Relaxed structures from a DFT study of Gd in place of Hf at the 180° domain wall on (010) in polar orthorhombic (Pca21) HfO2

They can include metastable forms and reference structures, such as a clean host or a free molecule. Learned potentials proposed many of the starting structures, and made any amorphous part.

The defect with the wall at one place (GdHf71O144, charge -1), relaxed in r2SCAN+rVV10:
216
Lattice="5.0433 5.2312 0 -5.0433 5.2312 0 -0.0006 0.0002 45.3435" pbc="T T T"
O -1.297 1.551 0.009
O 1.256 3.761 0.021
O -1.266 4.082 0.021
O 3.777 4.082 0.022
O -3.819 6.292 0.01
O 1.224 6.292 0.01
O -1.297 6.782 0.009
O 1.256 8.992 0.021
Hf 0.051 2.523 1.212
Hf -2.47 5.32 1.213
Hf 2.573 5.32 1.213
Hf 0.051 7.755 1.212
O 1.779 1.889 2.241
O -0.743 5.955 2.241
O 4.3 5.955 2.241
O 1.779 7.12 2.241
O -0.804 3.369 2.836
O -3.326 4.474 2.836
O 1.717 4.474 2.836
O -0.804 8.6 2.836
Hf -2.538 2.764 3.881
Hf 2.505 2.764 3.881
Hf -0.016 5.08 3.881
Hf -0.016 10.311 3.881
O -1.261 1.415 4.871
O -3.783 6.428 4.871
O 1.26 6.428 4.871
O -1.262 6.646 4.871
O 1.262 3.821 5.243
O -1.26 4.023 5.243
O 3.783 4.023 5.243
O 1.262 9.052 5.243
Hf 0 2.452 6.227
Hf -2.522 5.392 6.227
Hf 2.522 5.392 6.227
Hf 0 7.683 6.227
O 1.817 1.917 7.216
O -0.705 5.926 7.215
O 4.338 5.927 7.216
O 1.817 7.149 7.215
O -0.705 3.312 7.914
O -3.227 4.531 7.914
O 1.817 4.531 7.914
O -0.705 8.544 7.914
Hf -2.519 2.775 8.907
Hf 2.524 2.776 8.907
Hf 0.003 5.069 8.907
Hf 0.003 10.3 8.907
O -1.253 1.408 9.886
O -3.774 6.436 9.886
O 1.269 6.436 9.886
O -1.253 6.639 9.886
O 1.264 3.814 10.258
O -1.258 4.03 10.258
O 3.785 4.03 10.258
O 1.264 9.046 10.258
Hf -0.008 2.464 11.253
Hf -2.53 5.381 11.253
Hf 2.514 5.381 11.253
Hf -0.008 7.695 11.253
O 1.731 1.862 12.292
O -0.79 5.982 12.292
O 4.253 5.982 12.292
O 1.731 7.094 12.292
O -0.731 3.34 12.889
O -3.253 4.505 12.889
O 1.791 4.505 12.889
O -0.731 8.571 12.889
Hf -2.457 2.704 13.922
Hf 2.586 2.704 13.922
Hf 0.064 5.141 13.922
Hf 0.065 10.372 13.921
O -1.243 1.47 15.105
O 1.237 3.678 15.121
O -1.285 4.168 15.121
O 3.758 4.168 15.12
O -3.764 6.376 15.104
O 1.279 6.376 15.104
O -1.243 6.701 15.104
O 1.237 8.909 15.121
Hf -0.089 2.704 16.355
Hf -2.61 5.142 16.355
Hf 2.434 5.142 16.355
Hf -0.088 7.935 16.355
O -1.804 3.348 17.355
O -4.326 4.498 17.354
O 0.719 4.497 17.356
O -1.804 8.579 17.354
O 0.828 1.839 17.924
O -1.693 6.008 17.924
O 3.351 6.007 17.924
O 0.829 7.07 17.923
Hf 0.016 0.15 19.018
Hf 0.016 5.382 19.018
Hf -2.505 7.696 19.017
Hf 2.538 7.694 19.018
O 1.251 3.811 19.977
O -1.271 4.036 19.974
O 3.771 4.036 19.972
O 1.251 9.041 19.971
O -1.247 1.405 20.35
O -3.768 6.441 20.345
O 1.275 6.438 20.346
O -1.247 6.638 20.346
Hf 0.003 2.78 21.363
Hf -2.522 5.066 21.364
Hf 2.526 5.065 21.366
Hf 0.003 8.013 21.363
O -1.825 3.3 22.308
O 0.7 4.541 22.32
O -4.358 4.555 22.297
O -1.824 8.529 22.31
O 0.724 1.918 23.027
O -1.79 5.928 23.026
O 3.25 5.917 23.035
O 0.736 7.14 23.016
Hf 0.034 5.408 24.045
Hf -2.49 7.679 24.046
Hf 2.569 7.672 24.041
Hf 0.043 0.161 24.053
O 1.302 9.074 24.892
O 1.292 3.853 24.979
O -1.228 3.997 24.964
O 3.81 3.991 24.979
O -1.217 1.373 25.406
O -3.731 6.473 25.369
O 1.299 6.484 25.389
O -1.222 6.62 25.382
Hf 0.031 2.8 26.378
Hf -2.471 5.053 26.363
Hf 2.533 5.061 26.377
Hf 0.041 8.033 26.362
O -4.272 4.537 27.167
O 0.658 4.613 27.29
O -1.799 3.305 27.352
O -1.763 8.59 27.384
O 0.778 2.04 28.038
O -1.846 5.922 28.09
O 3.038 5.959 28.075
O 0.629 7.233 28.128
Gd 0.013 0.122 29.035
Hf 0.016 5.409 29.061
Hf -2.497 7.68 29.093
Hf 2.523 7.681 29.087
O 1.252 3.878 30.018
O -1.246 4.007 30.039
O 3.73 3.916 30.141
O 1.315 9.006 30.152
O -1.311 1.427 30.511
O 1.248 6.442 30.455
O -3.721 6.553 30.545
O -1.235 6.576 30.46
Hf 0.011 2.788 31.396
Hf -2.515 5.061 31.412
Hf 2.518 5.062 31.412
Hf -0.008 7.994 31.426
O -1.81 3.33 32.444
O 0.696 4.542 32.413
O -4.361 4.55 32.421
O -1.826 8.542 32.466
O -1.843 5.919 33.149
O 0.652 1.946 33.168
O 3.187 5.913 33.155
O 0.685 7.158 33.152
Hf -0.02 0.172 34.092
Hf -0.013 5.398 34.095
Hf -2.545 7.673 34.106
Hf 2.517 7.679 34.094
O 1.254 3.843 35.096
O -1.263 4.01 35.101
O 3.778 4.01 35.105
O 1.258 9.07 35.09
O -1.29 1.399 35.502
O -3.813 6.446 35.506
O 1.233 6.449 35.499
O -1.286 6.624 35.498
Hf -0.013 2.781 36.433
Hf -2.535 5.062 36.431
Hf 2.509 5.066 36.432
Hf -0.011 8.013 36.428
O -1.834 8.544 37.45
O -1.833 3.313 37.45
O -4.353 4.527 37.45
O 0.689 4.529 37.451
O 0.663 1.926 38.159
O -1.858 5.917 38.157
O 3.187 5.917 38.158
O 0.665 7.157 38.157
Hf -0.032 0.162 39.113
Hf -0.033 5.395 39.112
Hf -2.554 7.681 39.112
Hf 2.488 7.68 39.113
O 1.239 3.822 40.126
O -1.282 4.021 40.126
O 3.761 4.021 40.126
O 1.239 9.053 40.126
O -1.303 1.418 40.498
O -3.825 6.424 40.498
O 1.219 6.425 40.497
O -1.303 6.65 40.497
Hf -0.016 2.764 41.459
Hf -2.537 5.079 41.46
Hf 2.506 5.079 41.46
Hf -0.016 7.995 41.46
O -1.73 3.385 42.543
O -4.252 4.458 42.544
O 0.791 4.458 42.543
O -1.73 8.616 42.543
O 0.694 1.885 43.12
O -1.828 5.958 43.12
O 3.215 5.958 43.12
O 0.694 7.116 43.12
Hf 2.414 2.524 44.124
Hf -0.107 5.319 44.124
Hf 4.936 5.32 44.124
Hf 2.414 7.755 44.124

The defect with the wall at one place (GdHf71O144, charge -1), relaxed in r2SCAN+rVV10:
216
Lattice="5.0433 5.2312 0 -5.0433 5.2312 0 -0.0006 0.0002 45.3435" pbc="T T T"
Hf 0.041 2.527 1.219
Hf -2.48 5.321 1.219
Hf 2.563 5.321 1.219
Hf 0.041 7.758 1.219
O 1.757 1.884 2.218
O -0.765 5.965 2.22
O 4.279 5.964 2.218
O 1.757 7.114 2.219
O -0.876 3.393 2.787
O -3.397 4.456 2.788
O 1.647 4.455 2.788
O -0.874 8.623 2.788
Hf -2.585 2.769 3.882
Hf 2.459 2.766 3.881
Hf -0.062 5.081 3.882
Hf -0.062 10.313 3.882
O -1.297 1.422 4.835
O -3.817 6.427 4.837
O 1.225 6.426 4.839
O -1.296 6.652 4.842
O 1.201 3.825 5.21
O -1.321 4.025 5.21
O 3.722 4.021 5.209
O 1.201 9.058 5.214
Hf -0.049 2.45 6.228
Hf -2.571 5.398 6.231
Hf 2.476 5.396 6.228
Hf -0.049 7.682 6.228
O 1.779 1.934 7.174
O -0.746 5.921 7.184
O 4.312 5.908 7.161
O 1.78 7.163 7.172
O -0.782 3.323 7.881
O -3.297 4.545 7.9
O 1.743 4.535 7.89
O -0.77 8.545 7.891
Hf -2.615 2.791 8.906
Hf 2.444 2.784 8.911
Hf -0.081 5.054 8.91
Hf -0.089 10.302 8.918
O 1.187 1.24 9.843
O 1.182 6.465 9.829
O -1.338 6.608 9.843
O 3.695 6.62 9.756
O 1.176 3.842 10.247
O 3.684 3.989 10.234
O -1.346 3.978 10.254
O 1.171 9.089 10.271
Hf -0.087 2.43 11.226
Hf -2.58 5.401 11.242
Hf 2.425 5.41 11.228
Hf -0.077 7.662 11.242
O 4.228 5.926 12.031
O 1.718 1.873 12.248
O -0.705 5.849 12.155
O 1.752 7.158 12.216
O -3.086 4.503 12.939
O -0.823 8.424 12.902
O -0.675 3.231 12.993
O 1.801 4.541 12.955
Hf -0.062 5.054 13.925
Gd -0.059 10.341 13.901
Hf -2.569 2.782 13.953
Hf 2.452 2.783 13.957
O 1.201 6.455 14.904
O -1.297 6.586 14.883
O 1.268 1.316 15.005
O -1.361 1.458 15.017
O 1.19 3.887 15.325
O -1.294 4.022 15.32
O 3.675 3.911 15.41
O 1.265 9.036 15.376
Hf -0.037 2.47 16.291
Hf -2.564 5.402 16.277
Hf 2.469 5.402 16.278
Hf -0.057 7.675 16.262
O 1.78 1.921 17.331
O -0.743 5.922 17.278
O 4.315 5.913 17.285
O 1.763 7.133 17.309
O -0.732 3.306 18.017
O 1.796 4.544 18.014
O -3.233 4.551 18.019
O -0.699 8.517 18.033
Hf -2.564 2.784 18.959
Hf 2.499 2.79 18.971
Hf -0.033 5.065 18.96
Hf -0.026 10.291 18.957
O -1.304 1.393 19.955
O -3.825 6.454 19.97
O 1.217 6.454 19.966
O -1.301 6.62 19.96
O 1.24 3.839 20.363
O -1.279 4.013 20.364
O 3.766 4.017 20.37
O 1.243 9.065 20.366
Hf -0.035 2.45 21.293
Hf -2.555 5.397 21.297
Hf 2.489 5.401 21.296
Hf -0.034 7.682 21.297
O 1.788 1.92 22.314
O -0.735 5.934 22.315
O 4.307 5.935 22.314
O 1.787 7.151 22.314
O -0.711 3.306 23.021
O -3.233 4.546 23.023
O 1.812 4.546 23.022
O -0.709 8.537 23.023
Hf -2.535 2.783 23.977
Hf 2.508 2.782 23.977
Hf -0.013 5.068 23.977
Hf -0.014 10.301 23.977
O -1.286 1.41 24.99
O -3.807 6.442 24.99
O 1.236 6.442 24.99
O -1.286 6.641 24.99
O 1.256 3.813 25.361
O -1.265 4.038 25.361
O 3.778 4.039 25.362
O 1.256 9.044 25.362
Hf -0.031 2.467 26.324
Hf -2.553 5.384 26.324
Hf 2.49 5.384 26.324
Hf -0.032 7.699 26.323
O 1.682 1.846 27.408
O -0.84 6.005 27.408
O 4.203 6.005 27.408
O 1.682 7.077 27.408
O -0.742 3.347 27.984
O -3.263 4.504 27.984
O 1.779 4.504 27.984
O -0.742 8.578 27.984
Hf -2.462 2.708 28.988
Hf 2.581 2.708 28.988
Hf 0.059 5.143 28.988
Hf 0.059 10.374 28.988
O -1.304 1.471 30.229
O 1.25 3.681 30.217
O -1.272 4.17 30.217
O 3.772 4.17 30.217
O -3.826 6.381 30.229
O 1.217 6.38 30.229
O -1.304 6.702 30.229
O 1.25 8.912 30.217
Hf -0.099 2.708 31.42
Hf -2.621 5.143 31.419
Hf 2.422 5.143 31.419
Hf -0.099 7.939 31.42
O -1.828 3.342 32.448
O 3.216 3.342 32.448
O 0.694 4.509 32.448
O 0.694 9.74 32.448
O 0.754 1.864 33.044
O -1.768 5.987 33.045
O 3.276 5.987 33.045
O 0.754 7.095 33.044
Hf -0.031 0.152 34.088
Hf -0.031 5.383 34.088
Hf -2.553 7.698 34.088
Hf 2.49 7.698 34.088
O 1.214 3.817 35.078
O -1.308 4.034 35.078
O 3.736 4.034 35.078
O 1.214 9.048 35.078
O -1.309 1.41 35.45
O -3.831 6.44 35.45
O 1.212 6.44 35.45
O -1.309 6.641 35.45
Hf -0.048 2.779 36.434
Hf -2.569 5.071 36.434
Hf 2.474 5.071 36.434
Hf -0.047 8.011 36.434
O -1.865 3.313 37.422
O 3.178 3.314 37.422
O 0.656 4.536 37.422
O 0.657 9.768 37.422
O 0.656 1.919 38.121
O -1.865 5.931 38.121
O 3.178 5.931 38.121
O 0.657 7.15 38.121
Hf -0.05 0.163 39.114
Hf -0.05 5.394 39.114
Hf -2.572 7.687 39.114
Hf 2.471 7.687 39.114
O 1.205 3.824 40.093
O -1.316 4.026 40.093
O 3.727 4.026 40.093
O 1.205 9.055 40.093
O -1.311 1.416 40.466
O -3.833 6.433 40.466
O 1.21 6.433 40.466
O -1.311 6.648 40.466
Hf -0.04 2.768 41.46
Hf -2.561 5.082 41.46
Hf 2.482 5.081 41.46
Hf -0.04 7.999 41.46
O -1.781 3.368 42.498
O -4.302 4.481 42.498
O 0.741 4.481 42.498
O -1.78 8.599 42.498
O 0.682 1.892 43.096
O -1.839 5.957 43.096
O 3.204 5.957 43.096
O 0.682 7.123 43.097
Hf 2.409 2.527 44.129
Hf -0.112 5.322 44.129
Hf 4.931 5.322 44.129
Hf 2.409 7.758 44.129
O -1.284 1.554 45.328
O 1.193 3.762 45.311
O -1.328 4.087 45.311
O 3.715 4.087 45.311
O -3.805 6.295 45.328
O 1.238 6.295 45.328
O -1.284 6.785 45.329
O 1.194 8.993 45.312

The defect with the wall at one place (GdHf71O144, charge -1), relaxed in r2SCAN+rVV10:
216
Lattice="5.0433 5.2312 0 -5.0433 5.2312 0 -0.0006 0.0002 45.3435" pbc="T T T"
O -1.27 1.551 -0.003
O 1.256 3.763 -0.002
O -1.266 4.082 0
O 3.777 4.082 0
O -3.792 6.294 -0.002
O 1.251 6.294 -0.002
O -1.27 6.782 -0.003
O 1.256 8.994 -0.002
Hf 0.071 2.525 1.211
Hf -2.45 5.321 1.211
Hf 2.593 5.321 1.212
Hf 0.071 7.756 1.211
O 1.796 1.889 2.229
O -0.725 5.958 2.23
O 4.318 5.958 2.229
O 1.796 7.12 2.229
O -0.801 3.377 2.817
O -3.322 4.469 2.817
O 1.721 4.469 2.817
O -0.801 8.609 2.816
Hf -2.526 2.765 3.878
Hf 2.518 2.765 3.877
Hf -0.004 5.081 3.878
Hf -0.004 10.312 3.878
O -1.244 1.419 4.857
O -3.766 6.428 4.857
O 1.278 6.428 4.857
O -1.244 6.65 4.857
O 1.27 3.823 5.227
O -1.252 4.024 5.228
O 3.791 4.024 5.227
O 1.27 9.054 5.227
Hf 0.013 2.453 6.224
Hf -2.508 5.394 6.225
Hf 2.535 5.394 6.225
Hf 0.013 7.684 6.225
O 1.831 1.92 7.201
O -0.69 5.926 7.201
O 4.353 5.926 7.201
O 1.831 7.152 7.201
O -0.698 3.316 7.899
O -3.219 4.53 7.899
O 1.824 4.53 7.899
O -0.698 8.548 7.899
Hf -2.51 2.776 8.904
Hf 2.533 2.776 8.904
Hf 0.012 5.07 8.904
Hf 0.012 10.301 8.904
O -1.239 1.41 9.872
O -3.76 6.437 9.871
O 1.283 6.436 9.871
O -1.238 6.641 9.871
O 1.268 3.817 10.244
O -1.253 4.03 10.244
O 3.79 4.03 10.244
O 1.268 9.048 10.243
Hf 0.002 2.465 11.251
Hf -2.52 5.382 11.251
Hf 2.523 5.381 11.252
Hf 0.001 7.696 11.251
O 1.747 1.868 12.274
O -0.776 5.979 12.275
O 4.266 5.98 12.277
O 1.745 7.098 12.276
O -0.728 3.341 12.877
O -3.251 4.504 12.874
O 1.791 4.504 12.876
O -0.73 8.573 12.875
Hf -2.453 2.703 13.92
Hf 2.587 2.705 13.921
Hf 0.066 5.144 13.921
Hf 0.067 10.372 13.921
O -1.222 1.473 15.088
O 1.229 3.679 15.111
O -1.293 4.172 15.107
O 3.748 4.171 15.106
O -3.742 6.376 15.079
O 1.301 6.372 15.083
O -1.221 6.706 15.084
O 1.23 8.907 15.104
Hf -0.087 2.706 16.355
Hf -2.612 5.142 16.355
Hf 2.433 5.14 16.359
Hf -0.086 7.94 16.355
O -1.808 3.344 17.337
O -4.342 4.512 17.321
O -1.806 8.574 17.339
O 0.718 4.494 17.351
O 0.837 1.837 17.912
O -1.68 6.007 17.915
O 3.361 5.997 17.924
O 0.849 7.059 17.903
Hf 0.037 0.144 19.024
Hf 0.029 5.392 19.018
Hf -2.496 7.694 19.018
Hf 2.563 7.684 19.013
O 1.278 9.045 19.883
O 1.272 3.828 19.972
O -1.249 4.022 19.956
O 3.79 4.016 19.971
O -3.745 6.457 20.326
O 1.284 6.468 20.349
O -1.237 6.635 20.344
O -1.232 1.388 20.367
Hf -2.489 5.062 21.35
Hf 0.024 8.029 21.347
Hf 0.012 2.796 21.363
Hf 2.517 5.065 21.362
O -4.28 4.534 22.154
O -1.805 3.311 22.339
O 0.653 4.61 22.279
O -1.769 8.593 22.371
O 0.781 2.031 23.009
O 3.043 5.967 23.048
O -1.844 5.928 23.067
O 0.631 7.228 23.105
Gd 0.006 0.122 24.019
Hf 0.01 5.408 24.045
Hf -2.503 7.682 24.076
Hf 2.517 7.683 24.071
O 1.244 3.875 25
O -1.254 4.01 25.023
O 3.723 3.918 25.124
O 1.307 9.005 25.135
O 1.243 6.44 25.436
O -1.242 6.579 25.441
O -1.317 1.428 25.492
O -3.727 6.552 25.526
Hf 0.005 2.788 26.381
Hf -2.521 5.061 26.397
Hf 2.512 5.062 26.396
Hf -0.014 7.993 26.41
O -1.814 3.33 27.426
O 0.692 4.543 27.395
O -4.366 4.551 27.403
O -1.831 8.541 27.448
O -1.844 5.918 28.132
O 3.185 5.913 28.137
O 0.684 7.159 28.135
O 0.651 1.946 28.151
Hf -0.021 0.173 29.076
Hf -0.014 5.398 29.079
Hf -2.546 7.672 29.09
Hf 2.516 7.678 29.079
O 1.254 3.845 30.076
O -1.264 4.008 30.081
O 3.778 4.008 30.085
O 1.257 9.071 30.07
O -1.289 1.396 30.485
O -3.812 6.449 30.489
O 1.234 6.452 30.482
O -1.285 6.622 30.482
Hf -0.013 2.783 31.415
Hf -2.535 5.061 31.414
Hf 2.508 5.064 31.415
Hf -0.012 8.015 31.411
O -1.844 3.306 32.424
O -4.364 4.535 32.424
O 0.679 4.536 32.424
O -1.845 8.537 32.423
O 0.663 1.931 33.146
O -1.858 5.912 33.145
O 3.186 5.912 33.145
O 0.664 7.162 33.144
Hf -0.02 0.168 34.098
Hf -0.021 5.401 34.098
Hf -2.542 7.674 34.097
Hf 2.501 7.674 34.098
O 1.248 3.838 35.085
O -1.273 4.005 35.085
O 3.77 4.005 35.085
O 1.248 9.069 35.085
O -1.288 1.393 35.489
O -3.81 6.449 35.489
O 1.233 6.45 35.489
O -1.288 6.625 35.489
Hf -0.016 2.781 36.43
Hf -2.538 5.062 36.43
Hf 2.505 5.062 36.43
Hf -0.016 8.012 36.43
O -1.839 3.31 37.435
O -4.361 4.532 37.436
O 0.683 4.532 37.436
O -1.839 8.542 37.436
O 0.667 1.925 38.146
O -1.855 5.918 38.146
O 3.188 5.918 38.146
O 0.667 7.157 38.146
Hf -0.028 0.163 39.112
Hf -0.028 5.394 39.112
Hf -2.55 7.68 39.112
Hf 2.494 7.68 39.112
O 1.24 3.823 40.111
O -1.282 4.02 40.111
O 3.761 4.02 40.111
O 1.24 9.055 40.111
O -1.292 1.416 40.484
O -3.814 6.427 40.484
O 1.229 6.427 40.484
O -1.292 6.647 40.484
Hf -0.009 2.764 41.457
Hf -2.531 5.079 41.457
Hf 2.512 5.079 41.458
Hf -0.009 7.996 41.457
O -1.734 3.376 42.522
O -4.256 4.466 42.523
O 0.788 4.466 42.523
O -1.734 8.607 42.522
O 0.707 1.888 43.11
O -1.814 5.955 43.11
O 3.229 5.955 43.11
O 0.708 7.119 43.109
Hf 2.433 2.524 44.123
Hf -0.088 5.321 44.124
Hf 4.955 5.321 44.124
Hf 2.433 7.755 44.123

The defect with the wall at one place (GdHf71O144, charge -1), relaxed in r2SCAN+rVV10:
216
Lattice="5.0433 5.2312 0 -5.0433 5.2312 0 -0.0006 0.0002 45.3435" pbc="T T T"
O -1.265 1.545 0.001
O 1.261 3.757 0.007
O -1.265 6.776 0
O 1.261 8.988 0.007
Hf 0.083 2.509 1.212
Hf -2.446 5.308 1.209
Hf 2.597 5.308 1.208
Hf 0.083 7.74 1.212
O -0.713 5.933 2.224
O 4.33 5.934 2.224
O -3.237 7.101 2.228
O 1.806 7.101 2.228
O -0.79 3.355 2.816
O -3.309 4.449 2.816
O 1.734 4.449 2.816
O -0.789 8.587 2.816
Hf -2.514 2.744 3.878
Hf 2.529 2.744 3.878
Hf 0.007 5.059 3.875
Hf 0.007 10.29 3.875
O -1.231 1.394 4.851
O -3.752 6.406 4.851
O 1.291 6.406 4.851
O -1.231 6.625 4.85
O 1.282 3.802 5.226
O -1.239 3.997 5.225
O 3.804 3.998 5.225
O 1.282 9.033 5.226
Hf 0.03 2.425 6.219
Hf -2.493 5.371 6.221
Hf 2.551 5.371 6.221
Hf 0.03 7.656 6.219
O -0.664 5.892 7.188
O 4.379 5.893 7.188
O -3.186 7.132 7.189
O 1.857 7.132 7.189
O -0.676 3.284 7.898
O -3.196 4.506 7.899
O 1.847 4.506 7.899
O -0.676 8.515 7.898
Hf -2.496 2.753 8.901
Hf 2.547 2.753 8.901
Hf 0.025 5.035 8.9
Hf 0.025 10.266 8.9
O -1.224 1.365 9.845
O -3.745 6.42 9.845
O 1.299 6.419 9.845
O -1.223 6.597 9.844
O 1.284 3.808 10.247
O -1.236 3.977 10.248
O 3.806 3.977 10.247
O 1.284 9.038 10.246
Hf 0.033 2.414 11.232
Hf -2.49 5.368 11.233
Hf 2.553 5.367 11.233
Hf 0.032 7.644 11.232
O -0.658 5.884 12.193
O 4.384 5.886 12.193
O -3.179 7.126 12.192
O 1.861 7.124 12.195
O -0.662 3.275 12.907
O -3.184 4.498 12.901
O 1.858 4.499 12.904
O -0.667 8.509 12.902
Hf -2.481 2.737 13.915
Hf 2.561 2.742 13.914
Hf 0.04 5.034 13.914
Hf 0.038 10.262 13.91
O -1.208 1.368 14.875
O -3.731 6.402 14.855
O 1.317 6.396 14.868
O -1.203 6.605 14.867
O 1.292 3.784 15.245
O -1.228 3.989 15.247
O 3.814 3.991 15.244
O 1.288 9.008 15.231
Hf -2.492 5.351 16.248
Hf 0.035 2.425 16.261
Hf 2.55 5.34 16.262
Hf 0.031 7.661 16.264
O -3.247 7.075 17.242
O -0.748 5.936 17.284
O 4.291 5.942 17.288
O 1.777 7.053 17.269
O -3.235 4.441 17.832
O -0.684 3.299 17.887
O 1.812 4.458 17.887
O -0.717 8.524 17.875
Hf -2.419 2.656 18.92
Hf 0.104 5.111 18.927
Hf -2.453 7.895 18.942
Hf 0.109 10.315 18.919
O -3.658 6.336 19.947
O 1.351 6.347 20.044
O 3.757 4.143 20.105
O -1.288 4.166 20.096
O 1.256 8.854 20.055
O -1.177 1.468 20.151
O 1.244 3.649 20.157
O -1.187 6.718 20.161
Hf -2.566 5.2 21.336
Hf 2.455 5.154 21.343
Hf -0.146 2.785 21.418
Hf -0.079 8.013 21.392
O -4.299 4.588 22.152
O 0.683 4.646 22.331
O -1.801 3.47 22.43
O 3.312 3.489 22.471
O 0.878 1.994 22.903
O 3.176 6.162 22.901
O -1.753 6.071 22.984
O 0.707 7.23 23.067
Gd -0.035 0.142 23.996
Hf -0.021 5.435 24.042
Hf -2.521 7.735 24.08
Hf 2.5 7.741 24.077
O 1.203 3.888 25.008
O -1.29 4.07 25.05
O 1.269 9.034 25.142
O 3.689 3.978 25.155
O 1.215 6.46 25.425
O -1.277 6.632 25.434
O 1.276 1.343 25.507
O -1.351 1.47 25.477
Hf -0.028 2.814 26.39
Hf -2.561 5.104 26.405
Hf 2.476 5.099 26.412
Hf -0.045 8.027 26.419
O -1.843 3.36 27.433
O -4.387 4.577 27.418
O 0.668 4.566 27.406
O 3.189 3.342 27.464
O 3.17 5.946 28.139
O -1.863 5.951 28.133
O 0.666 7.181 28.133
O 0.633 1.969 28.151
Hf -0.043 0.199 29.087
Hf -0.038 5.425 29.086
Hf -2.568 7.7 29.099
Hf 2.493 7.708 29.084
O 1.231 3.87 30.083
O -1.286 4.035 30.087
O 3.756 4.036 30.094
O 1.234 9.096 30.078
O -1.311 1.423 30.49
O -3.834 6.473 30.495
O 1.212 6.476 30.486
O -1.307 6.648 30.487
Hf -0.034 2.807 31.423
Hf -2.556 5.085 31.421
Hf 2.487 5.09 31.421
Hf -0.032 8.038 31.419
O -1.863 3.329 32.429
O 3.179 3.329 32.428
O -4.382 4.557 32.43
O 0.66 4.559 32.429
O -1.873 5.933 33.15
O 0.648 7.183 33.149
O 0.646 1.953 33.151
O 3.171 5.934 33.15
Hf -0.035 0.189 34.104
Hf -0.035 5.422 34.104
Hf -2.557 7.695 34.103
Hf 2.486 7.694 34.104
O 1.235 3.857 35.089
O -1.286 4.023 35.089
O 3.757 4.023 35.089
O 1.235 9.088 35.089
O -1.301 1.412 35.494
O -3.822 6.468 35.493
O 1.221 6.468 35.493
O -1.301 6.643 35.493
Hf -0.027 2.798 36.435
Hf -2.549 5.079 36.434
Hf 2.494 5.079 36.434
Hf -0.027 8.029 36.435
O -1.849 3.326 37.438
O 3.194 3.326 37.438
O -4.37 4.548 37.438
O 0.673 4.548 37.438
O 0.66 1.94 38.148
O -1.861 5.931 38.148
O 3.182 5.931 38.148
O 0.66 7.171 38.149
Hf -0.033 0.176 39.116
Hf -0.033 5.408 39.116
Hf -2.554 7.693 39.115
Hf 2.489 7.693 39.115
O 1.236 3.835 40.112
O -1.285 4.03 40.111
O 3.759 4.03 40.111
O 1.236 9.066 40.112
O -1.296 1.427 40.486
O -3.817 6.438 40.486
O 1.227 6.438 40.486
O -1.295 6.658 40.486
Hf -0.01 2.773 41.461
Hf -2.533 5.088 41.457
Hf 2.51 5.088 41.457
Hf -0.01 8.004 41.461
O -1.736 3.385 42.522
O -4.256 4.476 42.522
O 0.787 4.476 42.522
O -1.736 8.616 42.522
O 0.709 1.898 43.112
O -1.81 5.963 43.108
O 3.233 5.963 43.108
O 0.709 7.13 43.112
Hf -0.088 0.092 44.123
Hf -0.088 5.323 44.123
Hf -2.602 7.756 44.127
Hf 2.441 7.756 44.127
O -1.264 4.075 45.331
O 3.779 4.075 45.331
O -3.784 6.287 45.336
O 1.259 6.287 45.336
